Relaxed structures from a DFT study of Rh on Si's site at the 90° Shockley partial in Si (Fd-3m)

They can include metastable forms and reference structures, such as a clean host or a free molecule. Learned potentials proposed many of the starting structures, and made any amorphous part.

The defect in the dipole's cell (RhSi575, net moment 1 μB), relaxed in r2SCAN:
576
Lattice="18.8602 -18.9094 0.0129 21.0645 18.9094 -0.0214 0 0 15.3992" pbc="T T T"
Si 19.639 -16.151 0.021
Si 21.828 -15.347 0.02
Si 15.062 -13.008 0.014
Si 21.736 -12.99 0.014
Si 17.284 -12.207 0.016
Si 23.921 -12.159 0.012
Si 10.547 -9.878 0.012
Si 17.258 -9.842 0.012
Si 23.899 -9.816 0.008
Si 19.484 -9.054 0.011
Si 19.519 -6.694 0.011
Si 26.131 -6.692 -0.001
Si 8.26 -5.886 0.009
Si 15.068 -5.902 0.005
Si 21.747 -5.902 0.007
Si 28.344 -5.922 0.021
Si 34.828 -3.653 0.001
Si 28.394 -3.573 0.027
Si 15.169 -3.534 0.003
Si 21.855 -3.543 0.007
Si 3.682 -2.757 0.021
Si 17.442 -2.759 0.004
Si 24.09 -2.75 -0.002
Si 17.738 -0.409 0.012
Si 1.085 0.396 0.034
Si 20.256 2.746 0.005
Si 34.028 2.681 0.021
Si 7.338 2.792 0.002
Si 13.742 2.895 0.016
Si 22.504 3.544 0.003
Si 36.231 3.54 0.011
Si 15.951 3.606 0.006
Si 29.361 5.81 -0.009
Si 16.013 5.941 0.009
Si 22.613 5.903 0.001
Si 31.6 6.627 -0.007
Si 18.224 6.708 0.002
Si 24.856 6.681 0.002
Si 24.889 9.047 0.001
Si 11.642 9.067 -0.01
Si 18.248 9.053 0.005
Si 13.847 9.83 0.024
Si 20.456 9.847 -0.002
Si 27.124 9.832 0.012
Si 20.424 12.202 -0.002
Si 27.102 12.207 0.001
Si 16.03 12.927 -0.004
Si 22.632 12.994 -0.005
Si 22.54 15.353 -0.005
Si 18.12 16.126 -0.004
Si 3.35 -0.397 0.083
Si 7.631 0.428 0.072
Si 13.828 12.164 0.057
Si 30.61 -2.844 0.153
Si 13.349 0.612 0.263
Si 31.183 -0.607 0.683
Si 11.135 0.617 1.255
Si 33.376 -0.619 1.687
Si 11.721 -3.429 1.805
Si 10.576 2.868 1.76
Si 18.526 -15.346 1.948
Si 18.418 -12.99 1.939
Si 25.022 -12.957 1.923
Si 13.891 -12.262 1.938
Si 20.626 -12.198 1.937
Si 13.89 -9.869 1.929
Si 20.595 -9.842 1.933
Si 27.186 -9.815 1.907
Si 9.431 -9.05 1.938
Si 16.13 -9.067 1.939
Si 29.404 -9.09 1.926
Si 22.804 -9.041 1.934
Si 29.402 -6.769 1.933
Si 16.166 -6.69 1.941
Si 22.836 -6.69 1.931
Si 9.436 -6.643 1.928
Si 18.414 -5.909 1.937
Si 25.051 -5.906 1.925
Si 11.687 -5.829 1.868
Si 25.145 -3.554 1.925
Si 4.835 -3.533 1.95
Si 18.52 -3.545 1.939
Si 33.763 -2.909 1.94
Si 20.772 -2.753 1.929
Si 14.058 -2.704 1.908
Si 21.047 -0.401 1.912
Si 27.62 -0.422 1.876
Si 23.318 0.39 1.861
Si 37.722 0.401 1.93
Si 23.626 2.739 1.908
Si 4.074 2.761 1.936
Si 16.964 2.755 1.936
Si 32.734 3.372 1.925
Si 19.191 3.544 1.932
Si 25.924 3.492 1.896
Si 6.226 3.609 1.906
Si 12.709 3.731 1.921
Si 32.717 5.789 1.916
Si 19.295 5.899 1.928
Si 25.986 5.866 1.912
Si 12.731 6.039 1.93
Si 28.25 6.613 1.94
Si 14.946 6.741 1.934
Si 21.518 6.696 1.926
Si 8.34 6.771 1.862
Si 28.268 9.019 1.926
Si 14.951 9.07 1.946
Si 21.554 9.056 1.926
Si 17.154 9.841 1.932
Si 23.778 9.847 1.924
Si 17.122 12.182 1.934
Si 23.756 12.211 1.924
Si 19.313 12.985 1.925
Si 25.979 13.01 1.926
Si 19.219 15.334 1.923
Si 21.403 16.142 1.92
Si 21.091 18.501 1.934
Si 16.326 -16.151 1.951
Si 31.594 -6.003 2.019
Si 27.362 -2.779 1.954
Si 7.06 -2.707 1.957
Si 14.529 -0.375 2.009
Si 4.481 0.415 2.003
Si 16.747 0.4 1.96
Si 30.38 2.654 1.957
Si 31.581 -3.676 2.094
Si 6.794 -0.339 2.108
Si 29.819 0.348 2.311
Si 11.234 -0.343 3.462
Si 34.266 0.335 3.697
Si 9.466 3.685 3.695
Si 26.089 -9.066 3.839
Si 12.775 -9.036 3.846
Si 26.095 -6.738 3.85
Si 12.793 -6.636 3.824
Si 24.079 -2.757 3.846
Si 10.661 -2.651 3.753
Si 24.3 -0.402 3.819
Si 36.575 -0.42 3.797
Si 26.519 0.373 3.769
Si 20.274 2.746 3.85
Si 33.981 2.7 3.833
Si 13.682 2.783 3.827
Si 22.527 3.539 3.836
Si 36.206 3.529 3.841
Si 22.628 5.902 3.843
Si 9.447 6.01 3.764
Si 31.608 6.627 3.85
Si 24.874 6.682 3.836
Si 24.91 9.058 3.841
Si 27.151 9.854 3.845
Si 27.148 12.249 3.842
Si 22.621 12.986 3.846
Si 22.523 15.342 3.844
Si 18.113 16.143 3.844
Si 19.646 -16.146 3.875
Si 21.832 -15.341 3.873
Si 15.06 -13.014 3.86
Si 21.731 -12.991 3.863
Si 17.284 -12.216 3.863
Si 23.924 -12.193 3.858
Si 10.547 -9.877 3.86
Si 17.261 -9.851 3.859
Si 23.889 -9.849 3.855
Si 19.486 -9.061 3.858
Si 19.522 -6.701 3.856
Si 28.309 -6.033 3.854
Si 15.055 -5.873 3.864
Si 21.747 -5.904 3.855
Si 8.324 -5.808 3.862
Si 28.335 -3.724 3.862
Si 34.825 -3.619 3.891
Si 15.129 -3.495 3.869
Si 21.853 -3.549 3.85
Si 8.313 -3.391 3.853
Si 3.658 -2.764 3.865
Si 17.423 -2.744 3.866
Si 3.339 -0.404 3.874
Si 17.724 -0.395 3.921
Si 1.108 0.406 3.854
Si 13.43 0.425 3.901
Si 19.996 0.394 3.87
Si 26.989 2.702 3.86
Si 7.293 2.893 3.858
Si 29.328 3.419 3.941
Si 15.898 3.555 3.855
Si 29.355 5.817 3.9
Si 15.988 5.907 3.858
Si 18.205 6.685 3.851
Si 11.64 6.776 3.852
Si 18.237 9.034 3.852
Si 11.636 9.097 3.859
Si 13.853 9.822 3.878
Si 20.444 9.837 3.851
Si 13.84 12.146 3.912
Si 20.415 12.192 3.85
Si 16.023 12.95 3.867
Si 30.468 -2.859 4.027
Si 7.704 0.603 4.124
Si 29.912 -0.606 4.528
Si 9.908 0.607 5.124
Si 27.697 -0.606 5.522
Si 10.444 2.853 5.628
Si 11.712 -3.437 5.738
Si 33.418 -0.431 5.727
Si 37.701 0.394 5.715
Si 8.354 6.751 5.715
Si 21.106 18.51 5.749
Si 16.293 -16.158 5.794
Si 18.502 -15.358 5.797
Si 18.409 -12.999 5.792
Si 25.02 -12.942 5.797
Si 13.937 -12.21 5.786
Si 20.618 -12.208 5.79
Si 20.586 -9.852 5.787
Si 13.913 -9.834 5.771
Si 27.193 -9.825 5.76
Si 9.43 -9.052 5.787
Si 16.149 -9.05 5.782
Si 22.794 -9.059 5.78
Si 29.398 -9.06 5.795
Si 9.435 -6.65 5.784
Si 16.181 -6.683 5.778
Si 22.818 -6.712 5.782
Si 29.397 -6.737 5.803
Si 31.601 -5.992 5.846
Si 18.426 -5.907 5.781
Si 25.029 -5.94 5.775
Si 11.682 -5.835 5.763
Si 4.821 -3.55 5.779
Si 25.094 -3.604 5.777
Si 18.535 -3.548 5.779
Si 27.303 -2.889 5.768
Si 20.785 -2.752 5.778
Si 33.707 -2.794 5.79
Si 7.031 -2.71 5.771
Si 14.019 -2.697 5.818
Si 21.068 -0.402 5.788
Si 4.322 0.409 5.825
Si 16.589 0.406 5.844
Si 23.308 0.402 5.769
Si 16.951 2.749 5.781
Si 4.077 2.773 5.786
Si 23.601 2.753 5.773
Si 19.186 3.537 5.77
Si 25.876 3.528 5.767
Si 32.855 3.504 5.793
Si 6.234 3.631 5.802
Si 12.656 3.586 5.754
Si 12.7 5.932 5.762
Si 19.293 5.895 5.773
Si 25.971 5.894 5.772
Si 32.78 5.877 5.776
Si 14.912 6.699 5.784
Si 21.519 6.687 5.767
Si 28.226 6.663 5.795
Si 14.933 9.039 5.8
Si 21.555 9.047 5.77
Si 28.258 9.048 5.779
Si 17.144 9.812 5.777
Si 23.779 9.835 5.766
Si 17.123 12.153 5.776
Si 23.752 12.2 5.766
Si 19.307 12.986 5.773
Si 25.973 12.995 5.764
Si 19.219 15.343 5.77
Si 21.406 16.146 5.769
Si 31.578 -3.668 5.904
Si 6.529 -0.375 5.885
Si 14.266 -0.335 5.946
Si 30.631 2.682 5.88
Si 31.232 0.375 6.182
Si 9.815 -0.374 7.309
Si 26.781 0.338 7.541
Si 10.411 -2.683 7.596
Si 24.457 -0.408 7.639
Si 34.517 0.37 7.616
Si 9.463 3.678 7.587
Si 9.439 6.001 7.641
Si 19.634 -16.15 7.723
Si 21.824 -15.347 7.722
Si 15.065 -13.001 7.719
Si 21.734 -12.99 7.716
Si 17.287 -12.205 7.719
Si 23.92 -12.159 7.713
Si 10.548 -9.869 7.716
Si 17.26 -9.839 7.714
Si 23.898 -9.817 7.709
Si 12.784 -9.057 7.699
Si 19.486 -9.053 7.712
Si 26.106 -9.034 7.686
Si 12.815 -6.671 7.675
Si 19.52 -6.692 7.712
Si 26.129 -6.693 7.701
Si 8.262 -5.887 7.709
Si 15.07 -5.899 7.705
Si 21.749 -5.901 7.708
Si 28.341 -5.923 7.724
Si 28.388 -3.577 7.733
Si 34.812 -3.638 7.687
Si 8.188 -3.512 7.699
Si 15.169 -3.532 7.704
Si 21.856 -3.542 7.708
Si 3.683 -2.757 7.719
Si 17.443 -2.758 7.704
Si 24.092 -2.75 7.7
Si 17.739 -0.408 7.711
Si 36.726 -0.413 7.67
Si 1.085 0.397 7.734
Si 19.979 0.395 7.692
Si 20.253 2.745 7.699
Si 27.021 2.7 7.66
Si 34.001 2.703 7.731
Si 7.339 2.792 7.702
Si 13.743 2.895 7.715
Si 29.328 3.442 7.75
Si 22.499 3.544 7.692
Si 36.214 3.544 7.714
Si 15.952 3.605 7.704
Si 29.356 5.836 7.712
Si 16.013 5.941 7.707
Si 22.611 5.903 7.697
Si 31.607 6.639 7.701
Si 11.643 6.745 7.683
Si 18.225 6.707 7.7
Si 24.853 6.683 7.694
Si 24.889 9.049 7.696
Si 11.641 9.068 7.692
Si 18.249 9.052 7.703
Si 13.846 9.832 7.726
Si 20.456 9.847 7.696
Si 27.123 9.837 7.7
Si 20.424 12.202 7.695
Si 27.102 12.21 7.695
Si 16.023 12.938 7.69
Si 22.632 12.995 7.693
Si 22.54 15.354 7.693
Si 18.107 16.132 7.692
Si 3.351 -0.397 7.783
Si 7.632 0.428 7.772
Si 13.825 12.167 7.761
Si 30.6 -2.839 7.867
Si 13.349 0.612 7.962
Si 31.135 -0.593 8.378
Si 11.135 0.617 8.954
Si 33.344 -0.615 9.373
Si 11.721 -3.428 9.506
Si 10.577 2.868 9.459
Si 18.415 -12.992 9.642
Si 25.023 -12.956 9.623
Si 13.887 -12.264 9.643
Si 20.624 -12.199 9.639
Si 13.888 -9.87 9.632
Si 20.595 -9.843 9.634
Si 27.187 -9.814 9.607
Si 16.128 -9.068 9.641
Si 29.404 -9.087 9.628
Si 9.43 -9.048 9.644
Si 22.804 -9.041 9.635
Si 29.402 -6.765 9.636
Si 16.166 -6.691 9.642
Si 22.836 -6.69 9.633
Si 9.437 -6.642 9.631
Si 18.413 -5.91 9.638
Si 25.052 -5.904 9.626
Si 11.688 -5.828 9.57
Si 25.146 -3.552 9.629
Si 4.836 -3.533 9.648
Si 18.519 -3.546 9.64
Si 33.754 -2.904 9.631
Si 20.771 -2.753 9.629
Si 14.058 -2.704 9.608
Si 21.047 -0.402 9.611
Si 27.617 -0.417 9.591
Si 23.318 0.389 9.561
Si 37.713 0.4 9.619
Si 23.601 2.741 9.606
Si 4.075 2.761 9.635
Si 16.964 2.755 9.634
Si 19.19 3.544 9.629
Si 25.883 3.502 9.588
Si 6.226 3.61 9.605
Si 12.711 3.731 9.62
Si 32.71 5.791 9.628
Si 19.295 5.899 9.626
Si 25.974 5.877 9.61
Si 12.732 6.038 9.63
Si 14.947 6.74 9.633
Si 21.518 6.697 9.623
Si 28.228 6.656 9.63
Si 8.341 6.772 9.562
Si 28.258 9.047 9.624
Si 14.952 9.068 9.644
Si 21.554 9.056 9.623
Si 17.154 9.842 9.627
Si 23.778 9.847 9.621
Si 17.122 12.183 9.624
Si 23.756 12.212 9.621
Si 19.312 12.985 9.621
Si 25.979 13.01 9.623
Si 19.216 15.336 9.615
Si 21.4 16.142 9.616
Si 21.085 18.501 9.629
Si 16.309 -16.153 9.653
Si 18.514 -15.348 9.651
Si 31.593 -5.997 9.725
Si 27.362 -2.774 9.659
Si 7.06 -2.707 9.656
Si 14.53 -0.374 9.709
Si 4.482 0.414 9.702
Si 16.747 0.4 9.659
Si 32.714 3.376 9.653
Si 31.574 -3.669 9.804
Si 6.794 -0.34 9.807
Si 30.352 2.677 9.78
Si 29.807 0.363 10.042
Si 11.234 -0.342 11.162
Si 34.261 0.316 11.39
Si 9.467 3.685 11.395
Si 26.095 -9.056 11.539
Si 12.77 -9.043 11.549
Si 12.791 -6.64 11.526
Si 24.077 -2.755 11.547
Si 10.66 -2.65 11.453
Si 24.299 -0.401 11.523
Si 36.574 -0.425 11.49
Si 1.106 0.404 11.549
Si 26.516 0.382 11.48
Si 13.683 2.783 11.526
Si 22.515 3.541 11.538
Si 22.623 5.904 11.543
Si 9.448 6.01 11.464
Si 24.868 6.688 11.538
Si 18.237 9.035 11.549
Si 24.906 9.063 11.541
Si 20.445 9.836 11.549
Si 27.145 9.865 11.548
Si 20.415 12.192 11.547
Si 27.145 12.255 11.544
Si 22.622 12.985 11.545
Si 22.522 15.341 11.541
Si 18.117 16.139 11.54
Si 19.647 -16.146 11.571
Si 21.832 -15.34 11.571
Si 15.048 -13.029 11.564
Si 21.734 -12.989 11.563
Si 17.275 -12.224 11.565
Si 23.927 -12.188 11.557
Si 10.544 -9.887 11.567
Si 17.255 -9.858 11.56
Si 23.894 -9.843 11.555
Si 19.482 -9.065 11.559
Si 19.519 -6.704 11.557
Si 26.106 -6.724 11.551
Si 28.322 -6.009 11.557
Si 15.052 -5.876 11.564
Si 21.744 -5.905 11.556
Si 8.323 -5.806 11.563
Si 28.357 -3.692 11.568
Si 34.831 -3.628 11.576
Si 15.128 -3.497 11.57
Si 21.851 -3.55 11.551
Si 8.312 -3.39 11.554
Si 3.658 -2.766 11.564
Si 17.421 -2.746 11.566
Si 3.337 -0.406 11.571
Si 17.723 -0.395 11.62
Si 13.431 0.425 11.6
Si 19.994 0.394 11.57
Si 20.267 2.746 11.551
Si 26.941 2.725 11.551
Si 33.95 2.67 11.56
Si 7.294 2.893 11.557
Si 36.185 3.515 11.552
Si 15.9 3.554 11.555
Si 15.99 5.907 11.558
Si 29.319 5.865 11.588
Si 31.591 6.612 11.562
Si 18.206 6.686 11.55
Si 11.64 6.775 11.551
Si 11.637 9.096 11.558
Si 13.855 9.819 11.577
Si 13.843 12.142 11.609
Si 16.027 12.944 11.559
Si 30.489 -2.805 11.74
Si 29.231 3.497 11.715
Si 7.704 0.603 11.823
Si 29.95 -0.514 12.285
Si 9.908 0.608 12.824
Si 27.714 -0.581 13.234
Si 10.444 2.853 13.327
Si 11.711 -3.437 13.438
Si 33.475 -0.489 13.435
Si 37.703 0.389 13.411
Si 8.355 6.752 13.413
Si 21.108 18.508 13.446
Si 16.298 -16.162 13.492
Si 18.506 -15.359 13.493
Si 18.409 -13.001 13.491
Si 25.021 -12.942 13.496
Si 13.896 -12.26 13.486
Si 20.619 -12.208 13.489
Si 13.893 -9.868 13.471
Si 20.587 -9.852 13.486
Si 27.194 -9.824 13.459
Si 9.426 -9.053 13.488
Si 16.133 -9.07 13.482
Si 22.795 -9.056 13.479
Si 29.399 -9.059 13.493
Si 9.434 -6.65 13.485
Si 16.172 -6.697 13.478
Si 22.821 -6.709 13.481
Si 29.401 -6.735 13.501
Si 31.605 -5.993 13.541
Si 18.418 -5.915 13.48
Si 25.032 -5.934 13.474
Si 11.68 -5.836 13.463
Si 4.82 -3.551 13.48
Si 18.529 -3.554 13.478
Si 25.1 -3.596 13.476
Si 27.308 -2.869 13.468
Si 20.78 -2.755 13.478
Si 33.739 -2.834 13.494
Si 7.029 -2.709 13.471
Si 14.018 -2.698 13.518
Si 21.062 -0.405 13.488
Si 4.32 0.408 13.523
Si 16.588 0.406 13.544
Si 23.301 0.402 13.469
Rh 30.551 2.563 13.46
Si 16.952 2.749 13.483
Si 4.078 2.773 13.483
Si 23.586 2.753 13.476
Si 32.736 3.358 13.533
Si 19.186 3.537 13.474
Si 25.853 3.533 13.472
Si 6.235 3.631 13.5
Si 12.657 3.585 13.454
Si 32.728 5.78 13.482
Si 12.701 5.931 13.461
Si 19.293 5.896 13.475
Si 25.963 5.899 13.474
Si 14.913 6.697 13.483
Si 21.52 6.688 13.47
Si 28.215 6.68 13.501
Si 14.936 9.037 13.499
Si 21.554 9.048 13.471
Si 28.25 9.06 13.484
Si 17.146 9.812 13.476
Si 23.779 9.835 13.469
Si 17.125 12.152 13.473
Si 23.751 12.2 13.467
Si 19.31 12.983 13.471
Si 25.972 12.994 13.469
Si 19.222 15.338 13.468
Si 21.408 16.145 13.468
Si 31.593 -3.667 13.596
Si 6.528 -0.374 13.583
Si 14.265 -0.335 13.646
Si 31.365 0.411 13.932
Si 9.815 -0.374 15.009
Si 26.771 0.345 15.237
Si 10.41 -2.683 15.296
Si 24.453 -0.408 15.338
Si 34.549 0.354 15.324
Si 27.039 2.703 15.335
Si 29.379 3.407 15.283
Si 9.463 3.678 15.286
Si 9.439 6.001 15.34
Si 12.78 -9.063 15.395
Si 26.107 -9.033 15.384
Si 12.813 -6.675 15.373
Si 8.187 -3.511 15.398
Si 36.752 -0.421 15.377
Si 19.977 0.396 15.393
Si 11.644 6.744 15.381
